Relaxed point defects in RuAlGa (Fdd2)

Each is one defect in a periodic cell, named by the atoms that it adds and removes. Nearby atoms may have rearranged, and its site needn't be the most stable one. Unless it was free, the lattice is the bulk crystal's, which may come from another functional.

One Ga vacancy (Al20Ga19Ru20, charge -3), loosely relaxed in r2SCAN:
59
Lattice="-2.3504 4.3704 8.0586 2.3504 -4.3704 8.0586 9.4015 4.3704 -4.0293" pbc="T T T"
Ru 9.395 4.37 -3.969
Al 9.4 4.37 -1.219
Ga 5.906 2.166 -0.64
Ru 6.957 4.381 -0.029
Al 3.519 2.188 0.637
Al 8.348 2.389 0.7
Ga 2.335 0.002 1.371
Ga 4.711 4.384 1.373
Ru 10.59 2.119 2.038
Ru 1.161 2.181 2.037
Ru 5.884 2.205 2.029
Al 7.236 4.371 2.517
Al 4.713 0.023 2.651
Ga 3.494 2.2 3.38
Ga 8.255 2.184 3.362
Ga 5.91 6.509 3.37
Ru 2.437 -0.005 4.003
Ru 7.056 0.004 4.042
Ru 4.676 4.371 4.048
Ru 9.397 4.374 4.07
Al 1.043 1.976 4.733
Al 5.869 2.181 4.655
Al 10.567 2.187 4.685
Ga 2.31 4.302 5.35
Ga 7.043 4.378 5.348
Ga 4.688 -0.01 5.402
Ga 9.415 0.001 5.397
Ru 8.205 2.193 6.048
Ru 5.876 -2.194 6.053
Ru 3.523 2.169 6.062
Ru -1.191 2.252 6.068
Ru 5.885 6.557 6.069
Al 2.167 -0.002 6.547
Al 7.051 -0.017 6.69
Al -0.01 4.397 6.706
Al 4.694 4.363 6.66
Ga 3.487 -2.146 7.399
Ga 1.153 2.185 7.393
Ga 5.872 2.181 7.388
Ga 10.552 2.177 7.436
Ru 4.702 0 8.077
Ru 2.343 4.37 8.068
Ru 7.029 4.381 8.074
Al -1.172 2.185 8.714
Al 3.533 2.202 8.702
Al 8.212 2.203 8.707
Ga 2.355 -0.001 9.373
Ga 4.741 4.445 9.381
Ru 1.193 2.183 10.079
Ru 5.861 2.196 10.088
Al 0 0.001 10.689
Al 4.686 0.004 10.698
Al 7.061 4.342 10.738
Ga 3.522 2.19 11.428
Ga -1.151 2.189 11.471
Ru 2.359 -0.011 12.1
Al 1.183 2.168 12.74
Al 5.87 2.172 12.744
Ga 0 0.001 13.444

One interstitial Ru atom (Al20Ga20Ru21, charge +2), loosely relaxed in r2SCAN:
61
Lattice="-2.3504 4.3704 8.0586 2.3504 -4.3704 8.0586 9.4015 4.3704 -4.0293" pbc="T T T"
Ru 9.4 4.353 -3.956
Al 9.232 4.42 -1.257
Ga 6.078 2.079 -0.862
Ru 6.979 4.364 0.017
Al 4.217 2.925 0.241
Al 8.212 2.2 0.666
Ru 2.849 1.321 0.871
Ga 4.854 4.667 1.587
Ru 5.834 2.192 1.97
Ru 10.563 2.169 2.049
Ru 8.215 6.541 2.024
Ru 0.989 2.266 2.15
Al 4.599 -0.014 2.525
Al 7.108 4.327 2.687
Ga 3.475 2.215 3.315
Ga 8.226 2.153 3.373
Ga 5.839 6.583 3.353
Ru 2.33 -0.04 4.031
Ru 7.032 -0.002 3.983
Ru 9.397 4.307 4.03
Ru 4.682 4.366 4.044
Al 8.101 6.317 4.501
Al 5.829 2.159 4.619
Al 1.151 2.177 4.699
Al 10.557 2.168 4.724
Ga 4.676 -0.008 5.309
Ga 9.401 -0.031 5.337
Ga 2.345 4.347 5.35
Ga 0.004 -0.009 5.419
Ga 7.02 4.293 5.417
Ru 3.522 2.149 5.999
Ru 8.235 2.189 6.037
Ru 5.895 6.534 6.033
Ru 5.895 -2.161 6.075
Al 7.082 0.089 6.476
Al 4.727 4.267 6.64
Al 2.345 0.011 6.659
Al 0.019 4.341 6.733
Al 9.393 4.358 6.705
Ga 3.486 -2.133 7.371
Ga 1.174 2.159 7.427
Ga 5.892 2.159 7.398
Ga 10.539 2.222 7.444
Ga 8.166 6.504 7.455
Ru 4.67 0.055 8.032
Ru 2.469 4.302 7.975
Ru 7.025 4.373 8.065
Al 8.264 2.284 8.637
Al 3.533 2.17 8.676
Ga 2.342 -0.009 9.39
Ga 4.676 4.377 9.365
Ga -0.412 3.761 9.705
Ru 1.218 2.068 10.097
Ru 5.841 2.239 10.08
Al 4.664 0.028 10.679
Al 7.034 4.38 10.679
Ga 3.48 2.19 11.415
Ru 2.325 0.012 12.166
Al 5.828 2.179 12.647
Al 1.164 2.167 12.732
Ga 0.031 0.023 13.5

One interstitial Ru atom (Al20Ga20Ru21, charge +4), loosely relaxed in r2SCAN:
61
Lattice="-2.3504 4.3704 8.0586 2.3504 -4.3704 8.0586 9.4015 4.3704 -4.0293" pbc="T T T"
Ga 5.882 2.244 -0.628
Ru 7.095 4.433 0.143
Al 8.23 2.259 0.583
Al 3.563 2.235 0.665
Ga 4.776 4.42 1.426
Ga 2.569 0.008 1.581
Ru 1.229 2.176 2.045
Ru 5.898 2.189 2.035
Al 0.059 0.033 2.661
Al 7.208 4.241 2.656
Al 4.787 0.002 2.8
Ga 6.036 6.28 3.299
Ga 3.552 2.185 3.391
Ga 8.338 2.172 3.526
Ru 4.707 4.341 4.04
Ru 2.393 0.002 4.116
Ru 7.095 0.041 4.055
Al 1.235 2.212 4.696
Al 5.89 2.189 4.686
Ga 2.448 4.416 5.345
Ga 7.074 4.396 5.337
Ga 0.074 0.03 5.415
Ga 4.704 0.014 5.432
Ga 9.159 0.062 5.874
Ru 5.995 -2.126 6.043
Ru 5.903 6.6 6.026
Ru 1.226 -2.177 6.066
Ru -1.121 2.212 6.099
Ru 3.555 2.201 6.085
Ru 8.184 2.271 6.117
Al 0.17 4.425 6.515
Al 4.73 4.419 6.617
Al 2.375 0.024 6.733
Al 6.918 0.095 6.791
Ga 3.647 -2.092 7.361
Ga 1.202 2.198 7.41
Ga 5.846 2.27 7.417
Ru 7.085 4.448 7.897
Ru 0.057 -0.012 8.1
Ru 4.744 0.046 8.113
Ru -1.724 4.423 8.125
Ru 2.333 4.4 8.071
Al 1.286 -2.21 8.749
Al 3.504 2.147 8.702
Al 8.231 2.267 8.683
Al -1.014 2.143 8.773
Ga 4.475 4.372 9.29
Ga 2.398 -0.018 9.455
Ru 1.284 2.17 10.126
Ru 5.924 2.272 10.095
Al 6.619 4.66 10.13
Al 0.045 0.029 10.735
Al 4.755 0.012 10.703
Ga 1.225 -2.157 11.489
Ga -1.097 2.231 11.476
Ga 3.61 2.189 11.463
Ru 7.788 4.112 11.915
Ru 2.43 0.009 12.087
Al 1.243 2.164 12.73
Al 6 2.247 12.682
Ga 0.005 0.01 13.519

One interstitial Ru atom (Al20Ga20Ru21, charge -2), loosely relaxed in r2SCAN:
61
Lattice="-2.3504 4.3704 8.0586 2.3504 -4.3704 8.0586 9.4015 4.3704 -4.0293" pbc="T T T"
Ga 5.975 2.167 -0.773
Ru 7.013 4.356 0.037
Al 3.928 2.269 0.572
Ru 1.748 1.651 0.67
Al 8.193 2.175 0.66
Ga 9.343 4.369 1.263
Ga 2.606 -0.299 1.434
Ga 4.753 4.429 1.408
Ru 5.937 2.178 2.049
Ru 10.481 2.214 1.974
Ru 8.222 6.521 2.07
Al 0.038 0.064 2.485
Ru 0.97 2.412 2.541
Al 4.785 0.011 2.704
Al 7.093 4.331 2.692
Ga 5.821 6.461 3.333
Ga 3.457 2.197 3.374
Ga 8.273 2.156 3.407
Ru 2.313 0.007 4.021
Ru 7.044 -0.004 4.046
Ru 4.7 4.343 4.068
Ru 9.401 4.336 4.07
Al 8.155 6.486 4.633
Al 5.871 2.173 4.66
Al 1.161 2.212 4.924
Ga 4.681 0.017 5.38
Ga 9.402 0.009 5.375
Ga 7.059 4.338 5.41
Ga 2.336 4.395 5.434
Ru 5.911 -2.13 6.07
Ru 3.555 2.196 6.063
Ru 8.221 2.179 6.073
Ru 5.884 6.534 6.062
Al 7.077 0.002 6.708
Al 2.201 0.164 6.658
Al 4.723 4.342 6.694
Ga 3.419 -1.889 6.765
Al -0.105 4.432 6.777
Ga 5.906 2.179 7.386
Ga 8.143 6.576 7.367
Ga 10.514 2.171 7.512
Ga 1.141 2.255 7.506
Ru 4.75 0.038 8.015
Ru 2.518 4.34 8.107
Ru 7.045 4.376 8.073
Al 1.293 -2.236 8.686
Al 3.575 2.142 8.709
Al 8.228 2.21 8.7
Ga 2.402 -0.043 9.363
Ga 4.736 4.346 9.42
Ru 1.273 2.062 10.075
Ru 5.864 2.174 10.086
Al 0.023 -0.026 10.743
Al 4.719 0.039 10.726
Al 7.056 4.328 10.715
Ga 3.542 2.155 11.468
Ru 9.215 4.19 12.004
Ru 2.301 0.066 12.292
Al 1.111 2.187 12.48
Al 5.872 2.179 12.708
Ga -0.008 0.031 13.456

One interstitial Ru atom (Al20Ga20Ru21, charge +3, atomic moments summing to 0.9 μB), loosely relaxed in r2SCAN:
61
Lattice="-2.3504 4.3704 8.0586 2.3504 -4.3704 8.0586 9.4015 4.3704 -4.0293" pbc="T T T"
Ga 5.886 2.236 -0.645
Ru 7.084 4.432 0.145
Al 8.224 2.257 0.588
Al 3.559 2.229 0.657
Ga 4.77 4.414 1.426
Ga 2.577 0.005 1.562
Ru 1.23 2.18 2.047
Ru 5.892 2.186 2.035
Al 0.066 0.021 2.645
Al 7.207 4.242 2.657
Al 4.786 0.001 2.791
Ga 6.044 6.275 3.312
Ga 3.551 2.186 3.387
Ga 8.339 2.175 3.529
Ru 4.71 4.341 4.044
Ru 2.392 0.004 4.105
Ru 7.098 0.043 4.052
Al 1.234 2.213 4.697
Al 5.89 2.188 4.689
Ga 2.449 4.419 5.347
Ga 7.079 4.398 5.339
Ga 0.07 0.032 5.407
Ga 4.704 0.01 5.426
Ga 9.169 0.061 5.87
Ru 5.986 -2.128 6.047
Ru 5.906 6.591 6.039
Ru 1.219 -2.166 6.059
Ru -1.119 2.214 6.097
Ru 3.55 2.202 6.081
Ru 8.188 2.266 6.12
Al 0.175 4.427 6.526
Al 4.731 4.416 6.627
Al 2.37 0.032 6.732
Al 6.923 0.087 6.796
Ga 3.636 -2.084 7.342
Ga 1.198 2.205 7.414
Ga 5.85 2.264 7.417
Ru 7.081 4.44 7.91
Ru 0.059 -0.004 8.102
Ru 4.743 0.046 8.115
Ru -1.714 4.445 8.119
Ru 2.349 4.397 8.069
Al 1.281 -2.204 8.747
Al 3.503 2.146 8.701
Al 8.234 2.265 8.692
Al -1.033 2.16 8.784
Ga 4.486 4.369 9.291
Ga 2.397 -0.019 9.453
Ru 1.28 2.169 10.127
Ru 5.93 2.27 10.106
Al 6.627 4.663 10.141
Al 0.045 0.027 10.741
Al 4.753 0.012 10.706
Ga 1.226 -2.164 11.484
Ga -1.112 2.229 11.463
Ga 3.608 2.191 11.468
Ru 7.806 4.109 11.914
Ru 2.425 0.008 12.089
Al 1.23 2.166 12.723
Al 6.006 2.248 12.694
Ga 0.008 0.014 13.522

One interstitial Ru atom (Al20Ga20Ru21, charge +1, atomic moments summing to 1 μB), loosely relaxed in r2SCAN:
61
Lattice="-2.3504 4.3704 8.0586 2.3504 -4.3704 8.0586 9.4015 4.3704 -4.0293" pbc="T T T"
Ru 9.404 4.354 -3.951
Al 9.232 4.419 -1.25
Ga 6.076 2.075 -0.879
Ru 6.976 4.362 0.014
Al 4.206 2.915 0.2
Al 8.21 2.2 0.662
Ru 2.871 1.316 0.892
Ga 4.841 4.649 1.57
Ga 1.943 -0.595 1.672
Ru 5.826 2.191 1.96
Ru 8.218 6.544 2.033
Ru 10.561 2.163 2.058
Ru 0.972 2.262 2.168
Al 4.587 -0.011 2.518
Al 7.1 4.329 2.682
Ga 3.459 2.2 3.312
Ga 8.228 2.156 3.368
Ga 5.843 6.58 3.353
Ru 7.036 0.013 3.971
Ru 9.392 4.312 4.031
Ru 4.684 4.364 4.036
Ru 2.313 -0.041 4.068
Al 8.107 6.327 4.515
Al 5.822 2.158 4.611
Al 1.15 2.179 4.709
Al 10.561 2.17 4.726
Ga 4.67 -0.011 5.312
Ga 9.401 -0.03 5.337
Ga 2.35 4.351 5.35
Ga 0.005 -0.009 5.425
Ga 7.02 4.293 5.41
Ru 5.906 -2.157 6.009
Ru 3.527 2.146 6.004
Ru 8.239 2.191 6.036
Ru 5.898 6.534 6.03
Al 7.073 0.095 6.464
Al 4.729 4.266 6.637
Al 2.348 0.005 6.673
Al 0.039 4.359 6.742
Al 9.393 4.359 6.708
Ga 3.508 -2.135 7.382
Ga 1.178 2.165 7.434
Ga 5.889 2.155 7.396
Ga 10.534 2.221 7.45
Ga 8.173 6.503 7.459
Ru 4.667 0.059 8.041
Ru 2.492 4.303 7.961
Ru 7.021 4.372 8.063
Al 8.259 2.281 8.643
Al 3.525 2.17 8.687
Ga 2.347 -0.014 9.389
Ga 4.678 4.375 9.363
Ru 1.213 2.069 10.101
Ru 5.847 2.235 10.08
Al 4.661 0.021 10.681
Al 7.035 4.379 10.681
Ga 3.476 2.196 11.406
Ru 2.322 0.012 12.168
Al 5.823 2.18 12.637
Al 1.162 2.168 12.738
Ga 0.037 0.023 13.506

One interstitial Ru atom (Al20Ga20Ru21, charge -1, atomic moments summing to 1 μB), loosely relaxed in r2SCAN:
61
Lattice="-2.3504 4.3704 8.0586 2.3504 -4.3704 8.0586 9.4015 4.3704 -4.0293" pbc="T T T"
Ga 6.009 2.166 -0.802
Ru 7.027 4.363 0.03
Al 4.049 2.455 0.525
Ru 2.02 1.568 0.605
Al 8.196 2.184 0.672
Ga 9.357 4.371 1.285
Ga 4.797 4.519 1.46
Ru 10.486 2.207 1.987
Ru 5.943 2.202 2.065
Ru 8.22 6.524 2.053
Ru 1.008 2.364 2.41
Al -0.018 0.061 2.533
Al 4.748 0.012 2.683
Al 7.113 4.337 2.708
Ga 3.487 2.189 3.34
Ga 5.812 6.482 3.326
Ga 8.269 2.154 3.416
Ru 2.329 0.006 4.034
Ru 7.036 0.004 4.047
Ru 4.687 4.349 4.072
Ru 9.403 4.328 4.068
Al 8.111 6.431 4.596
Al 5.86 2.171 4.67
Al 1.167 2.208 4.859
Ga 4.672 0.015 5.388
Ga 9.391 0.008 5.366
Ga 7.042 4.322 5.43
Ga 2.328 4.395 5.425
Ru 5.905 -2.122 6.057
Ru 3.53 2.2 6.072
Ru 8.216 2.179 6.074
Ru 5.875 6.528 6.064
Al 7.073 0.018 6.694
Al 2.22 0.149 6.675
Al 4.706 4.328 6.701
Al 9.417 4.338 6.717
Al -0.075 4.391 6.742
Ga 3.38 -1.947 6.849
Ga 5.895 2.176 7.405
Ga 8.145 6.563 7.386
Ga 1.13 2.242 7.497
Ga 10.549 2.183 7.484
Ru 4.73 0.05 8.038
Ru 2.402 4.386 8.12
Ru 7.031 4.379 8.079
Al 1.293 -2.239 8.714
Al 3.544 2.172 8.705
Al 8.255 2.24 8.673
Ga 2.399 -0.048 9.374
Ga 4.701 4.373 9.42
Ga 0.081 3.935 9.577
Ru 1.28 2.038 10.092
Ru 5.846 2.199 10.088
Al 4.713 0.032 10.734
Al 7.046 4.339 10.717
Ga 3.539 2.164 11.454
Ru 9.221 4.201 12.034
Ru 2.312 0.039 12.247
Al 1.146 2.182 12.523
Al 5.857 2.185 12.697
Ga -0.003 0.035 13.464

One interstitial Ga atom (Al20Ga21Ru20, charge +1), relaxed in r2SCAN:
61
Lattice="-2.3504 4.3704 8.0586 2.3504 -4.3704 8.0586 9.4015 4.3704 -4.0293" pbc="T T T"
Ru 9.387 4.375 -3.99
Al 9.251 4.406 -1.294
Ga 5.916 2.19 -0.684
Ru 7.03 4.392 0.045
Ga 2.367 0.877 0.113
Al 8.198 2.209 0.678
Al 3.809 2.475 0.813
Ga 9.366 4.398 1.386
Ga 4.821 4.551 1.454
Ga 2.166 -0.387 1.93
Ru 1.211 2.13 2.009
Ru 10.549 2.204 2.026
Ru 8.133 6.536 1.999
Ru 5.904 2.209 2.077
Al 4.703 0.001 2.683
Al 7.081 4.36 2.734
Ga 8.225 2.18 3.405
Ga 5.858 6.574 3.358
Ga 3.528 2.176 3.456
Ru 9.4 4.355 4.045
Ru 7.036 0.007 4.087
Ru 4.705 4.389 4.073
Ru 2.302 0.073 4.227
Al 8.181 6.493 4.617
Al 1.153 2.207 4.672
Al 5.872 2.189 4.712
Al 10.556 2.161 4.681
Ga 4.672 0.004 5.421
Ga 9.361 0.002 5.395
Ga 2.429 4.391 5.356
Ga 7.036 4.369 5.427
Ru 5.868 -2.212 6.076
Ru 3.529 2.231 6.097
Ru 8.213 2.194 6.069
Ru 5.866 6.566 6.069
Al 0.021 4.186 6.198
Al 7.033 0.006 6.721
Al 2.25 0.159 6.725
Al 4.712 4.379 6.723
Ga 3.357 -1.963 7.158
Ga 5.872 2.197 7.416
Ga 10.54 2.219 7.381
Ga 1.139 2.263 7.45
Ga 8.176 6.548 7.461
Ru 4.723 0.011 8.088
Ru 2.376 4.409 8.099
Ru 7.027 4.402 8.083
Al 3.535 2.183 8.701
Al 8.227 2.259 8.666
Ga 2.392 -0.058 9.357
Ga 4.688 4.387 9.436
Ga 9.341 4.415 9.406
Ru 1.29 2.1 10.02
Ru 5.867 2.22 10.1
Al 0.003 0.024 10.667
Al 4.729 -0.007 10.688
Al 7.03 4.389 10.731
Ga 3.562 2.198 11.393
Ru 2.37 0.003 11.957
Al 1.199 2.191 12.607
Al 5.873 2.205 12.724

One interstitial Ga atom (Al20Ga21Ru20, charge +3), loosely relaxed in r2SCAN:
61
Lattice="-2.3504 4.3704 8.0586 2.3504 -4.3704 8.0586 9.4015 4.3704 -4.0293" pbc="T T T"
Al 9.249 4.394 -1.315
Ga 5.921 2.186 -0.685
Ru 0.012 0.006 0.027
Ru 7.032 4.384 0.038
Ga 2.375 0.957 0.061
Al 8.196 2.196 0.674
Al 3.83 2.497 0.817
Ga 9.366 4.372 1.371
Ga 4.826 4.564 1.462
Ga 2.148 -0.34 1.839
Ru 1.199 2.135 2.009
Ru 10.541 2.198 2.034
Ru 8.17 6.526 2.001
Ru 5.909 2.213 2.076
Al 4.72 0.017 2.672
Al 7.083 4.363 2.736
Ga 3.531 2.179 3.441
Ga 8.224 2.183 3.408
Ga 5.852 6.577 3.362
Ru 7.04 0.004 4.082
Ru 4.703 4.387 4.068
Ru 2.351 0.006 4.159
Al 8.155 6.484 4.613
Al 1.175 2.18 4.657
Al 5.874 2.185 4.708
Al 10.542 2.163 4.689
Ga 4.687 0.001 5.425
Ga 9.359 -0.005 5.393
Ga 2.433 4.383 5.353
Ga 7.032 4.361 5.438
Ru 5.86 -2.21 6.091
Ru 3.532 2.216 6.084
Ru 8.221 2.19 6.072
Ru 5.863 6.563 6.072
Al 0.041 4.168 6.208
Al 7.038 0.007 6.721
Al 2.235 0.176 6.69
Al 4.711 4.373 6.722
Ga 3.31 -1.919 7.188
Ga 5.873 2.192 7.425
Ga 10.552 2.206 7.38
Ga 1.136 2.265 7.482
Ga 8.174 6.542 7.458
Ru 0.003 0.005 8.075
Ru 4.703 0.014 8.085
Ru 2.365 4.409 8.092
Ru 7.035 4.394 8.087
Al 3.528 2.196 8.709
Al 8.24 2.254 8.658
Ga 2.373 -0.033 9.365
Ga 4.693 4.388 9.439
Ga 9.341 4.399 9.426
Ru 1.241 2.144 10.096
Ru 5.866 2.223 10.107
Al 0 0.011 10.691
Al 4.72 -0.004 10.686
Al 7.025 4.389 10.735
Ga 3.557 2.199 11.418
Ru 2.366 -0.012 11.965
Al 1.204 2.151 12.665
Al 5.874 2.202 12.727

One interstitial Al atom (Al21Ga20Ru20, charge +1), loosely relaxed in r2SCAN:
61
Lattice="-2.3504 4.3704 8.0586 2.3504 -4.3704 8.0586 9.4015 4.3704 -4.0293" pbc="T T T"
Ga 5.899 2.16 -0.653
Ru 7.056 4.35 0.036
Al 8.183 2.137 0.673
Al 3.631 2.162 0.751
Ga 9.376 4.31 1.333
Ga 2.348 -0.023 1.442
Ga 4.737 4.366 1.405
Ru 8.241 6.501 2.036
Ru 5.9 2.162 2.065
Ru 10.57 2.163 2.077
Ru 1.326 2.267 2.357
Al 4.704 -0.032 2.632
Al -0.031 0.057 2.578
Al 7.082 4.333 2.687
Ga 5.839 6.462 3.33
Ga 8.239 2.148 3.36
Ga 3.584 2.166 3.489
Ru 6.898 8.578 3.993
Ru 7.055 -0.023 4.065
Ru 9.375 4.347 4.081
Ru 4.743 4.359 4.099
Ru 2.389 -0.066 4.159
Al 10.435 2.127 4.747
Al 5.973 2.259 4.684
Al 8.195 6.541 4.667
Al 1.2 2.133 4.839
Ga 4.86 0.16 5.267
Ga 9.37 -0.056 5.401
Ga 7.065 4.39 5.435
Ga 2.364 4.339 5.462
Ru 5.951 -2.203 6.111
Ru 3.541 2.158 6.129
Ru 8.21 2.162 6.083
Ru 5.868 6.531 6.081
Ga 3.598 -1.514 6.24
Al 7.082 -0.028 6.749
Al 4.718 4.341 6.722
Al 9.382 4.337 6.684
Al -0.069 4.418 6.698
Al 2.141 0.183 6.882
Ga 5.864 2.139 7.436
Ga 1.083 2.308 7.445
Ga 8.085 6.588 7.391
Ru 4.683 -0.101 8.127
Ru 7.049 4.348 8.094
Ru 2.375 4.363 8.116
Al 3.464 -2.549 8.216
Al 3.509 2.114 8.721
Al 8.235 2.161 8.687
Ga 4.695 4.321 9.436
Ga 2.382 -0.112 9.507
Ga 9.386 4.321 9.451
Ru 1.199 2.143 9.965
Ru 5.851 2.152 10.085
Al 7.035 4.312 10.723
Al 4.777 0.026 10.833
Ga 1.231 -2.191 11.504
Ga 3.54 2.169 11.462
Ru 2.4 -0.022 12.185
Al 1.022 1.944 12.257
Al 5.876 2.144 12.749

One interstitial Al atom (Al21Ga20Ru20, charge +3), loosely relaxed in r2SCAN:
61
Lattice="-2.3504 4.3704 8.0586 2.3504 -4.3704 8.0586 9.4015 4.3704 -4.0293" pbc="T T T"
Al 9.374 4.33 -1.304
Ga 5.897 2.14 -0.64
Ru 7.047 4.334 0.065
Al 8.2 2.13 0.674
Al 3.632 2.16 0.731
Ga 2.353 -0.034 1.41
Ga 9.36 4.304 1.389
Ga 4.718 4.36 1.42
Ru 5.893 2.156 2.057
Ru 8.221 6.51 2.081
Ru 1.197 2.12 2.19
Al 4.71 -0.052 2.612
Al 7.049 4.338 2.715
Ga 8.27 2.153 3.36
Ga 5.849 6.503 3.396
Ga 3.554 2.127 3.455
Ru 2.364 -0.085 4.113
Ru 7.096 -0.02 4.05
Ru 9.348 4.349 4.105
Ru 4.686 4.354 4.087
Ru 6.995 8.674 4.11
Al 6.025 2.336 4.621
Al 10.496 2.152 4.749
Al 8.176 6.528 4.711
Al 1.197 2.104 4.783
Ga 4.996 0.288 5.223
Ga 9.393 -0.042 5.432
Ga 2.36 4.336 5.432
Ga 7.062 4.397 5.484
Ru 1.22 -2.213 6.119
Ru 5.865 -2.197 6.105
Ga 3.566 -1.181 6.08
Ru 3.52 2.136 6.111
Ru 8.224 2.154 6.094
Ru 5.86 6.525 6.108
Al -0.043 4.39 6.632
Al 4.698 4.322 6.722
Al 9.39 4.304 6.707
Al 7.101 -0.045 6.765
Al 2.056 0.231 6.96
Ga 5.871 2.137 7.427
Ga 8.137 6.524 7.409
Ga 10.583 2.134 7.483
Ga 1.053 2.337 7.469
Al 3.558 -2.434 7.92
Ru 4.683 -0.076 8.107
Ru 7.049 4.332 8.119
Ru 2.369 4.356 8.101
Al 3.513 2.136 8.724
Al 8.209 2.139 8.716
Ga 4.712 4.32 9.439
Ga 2.387 -0.084 9.515
Ga 9.357 4.282 9.51
Ru 1.174 2.141 10.029
Ru 5.869 2.144 10.117
Al 4.738 -0.04 10.78
Al 7.045 4.327 10.756
Ga 3.553 2.155 11.463
Ru 2.408 -0.1 12.122
Al 1.062 1.848 12.357
Al 5.872 2.156 12.764

Ru in place of one Ga atom (Al20Ga19Ru21, charge +1, atomic moments summing to 2 μB), relaxed in r2SCAN:
60
Lattice="-2.3504 4.3704 8.0586 2.3504 -4.3704 8.0586 9.4015 4.3704 -4.0293" pbc="T T T"
Al 9.388 4.366 -1.366
Ga 5.861 2.198 -0.663
Ru 0.003 -0.006 0.029
Ru 6.983 4.431 0.01
Al 3.524 2.19 0.637
Al 8.215 2.218 0.612
Ru 9.403 4.287 1.298
Ga 2.359 0.008 1.365
Ga 4.685 4.38 1.35
Ru 1.175 2.187 2.035
Ru 5.867 2.185 2.016
Ru 8.217 6.56 2.039
Al 4.718 -0.004 2.64
Al 7.046 4.358 2.622
Ga 3.523 2.178 3.383
Ga 8.24 2.173 3.356
Ga 5.88 6.551 3.381
Ru 7.05 0.003 4.031
Ru 4.707 4.368 4.03
Ru 2.367 -0.035 4.064
Al 1.151 2.152 4.69
Al 5.887 2.188 4.655
Al 10.579 2.169 4.717
Ga 4.709 0.007 5.381
Ga 9.385 -0.005 5.382
Ga 2.337 4.364 5.379
Ga 7.042 4.372 5.393
Ru 5.873 -2.183 6.05
Ru 3.526 2.193 6.047
Ru 8.219 2.19 6.043
Ru 5.87 6.551 6.047
Ru 1.235 -2.202 6.104
Al 2.361 0.032 6.683
Al 7.03 0.007 6.671
Al -0.004 4.382 6.695
Al 4.685 4.379 6.675
Al 9.394 4.37 6.684
Ga 3.528 -2.181 7.42
Ga 1.169 2.208 7.397
Ga 5.859 2.197 7.39
Ga 8.211 6.552 7.447
Ru 0.002 0.009 8.028
Ru 4.688 0.01 8.068
Ru 2.346 4.375 8.07
Ru 7.036 4.374 8.073
Al -1.174 2.194 8.741
Al 3.518 2.195 8.699
Al 8.187 2.21 8.694
Ga 2.36 0.005 9.437
Ga 4.714 4.386 9.405
Ru 1.172 2.183 10.091
Ru 5.871 2.19 10.079
Al 4.711 -0.003 10.713
Al 7.062 4.36 10.715
Ga 3.536 2.177 11.421
Ga 1.183 -2.189 11.466
Ru 2.349 -0.005 12.108
Al 1.215 2.163 12.733
Al 5.87 2.178 12.718
Ga 0.003 -0.003 13.451

Ru in place of one Ga atom (Al20Ga19Ru21, charge +3, atomic moments summing to 2.1 μB), relaxed in r2SCAN:
60
Lattice="-2.3504 4.3704 8.0586 2.3504 -4.3704 8.0586 9.4015 4.3704 -4.0293" pbc="T T T"
Ru 9.399 4.372 -4.025
Al 9.398 4.368 -1.448
Ga 5.867 2.195 -0.656
Ru 7.056 4.405 0.056
Al 3.531 2.191 0.636
Al 8.222 2.163 0.637
Ru 9.395 4.364 1.265
Ga 2.371 0.015 1.356
Ga 4.689 4.369 1.364
Ru 1.179 2.191 2.037
Ru 5.868 2.175 2.028
Al 4.718 -0.011 2.644
Al 7.025 4.347 2.665
Ga 3.526 2.175 3.383
Ga 8.207 2.152 3.373
Ga 5.87 6.555 3.386
Ru 9.395 4.373 3.889
Ru 7.045 -0.005 4.039
Ru 4.705 4.371 4.042
Ru 2.316 -0.028 4.094
Al 1.169 2.211 4.678
Al 5.876 2.182 4.667
Al 10.572 2.173 4.702
Ga 4.705 0.007 5.387
Ga 9.379 -0.011 5.379
Ga 2.345 4.384 5.397
Ga 7.034 4.363 5.408
Ru 3.526 2.196 6.048
Ru 1.175 -2.183 6.075
Ru 5.869 -2.176 6.054
Ru -1.167 2.183 6.069
Ru 8.231 2.18 6.054
Ru 5.875 6.549 6.056
Al 2.377 0.03 6.702
Al 7.029 0.004 6.674
Al -0.001 4.389 6.691
Al 4.685 4.376 6.69
Al 9.398 4.368 6.677
Ga 3.531 -2.183 7.413
Ga 1.193 2.222 7.402
Ga 5.86 2.19 7.401
Ga 8.202 6.541 7.419
Ru 4.693 0.004 8.073
Ru 2.348 4.379 8.074
Ru 7.049 4.361 8.077
Al -1.17 2.195 8.73
Al 3.523 2.19 8.699
Al 8.199 2.196 8.695
Ga 2.368 0.008 9.443
Ga 4.706 4.366 9.42
Ru 1.166 2.184 10.081
Ru 5.882 2.181 10.078
Al 4.716 -0.001 10.723
Al 7.054 4.355 10.716
Ga 1.191 -2.181 11.449
Ga 3.537 2.177 11.426
Ru 2.337 0.008 12.106
Al 1.201 2.178 12.72
Al 5.867 2.179 12.724
Ga 0.003 0.002 13.458
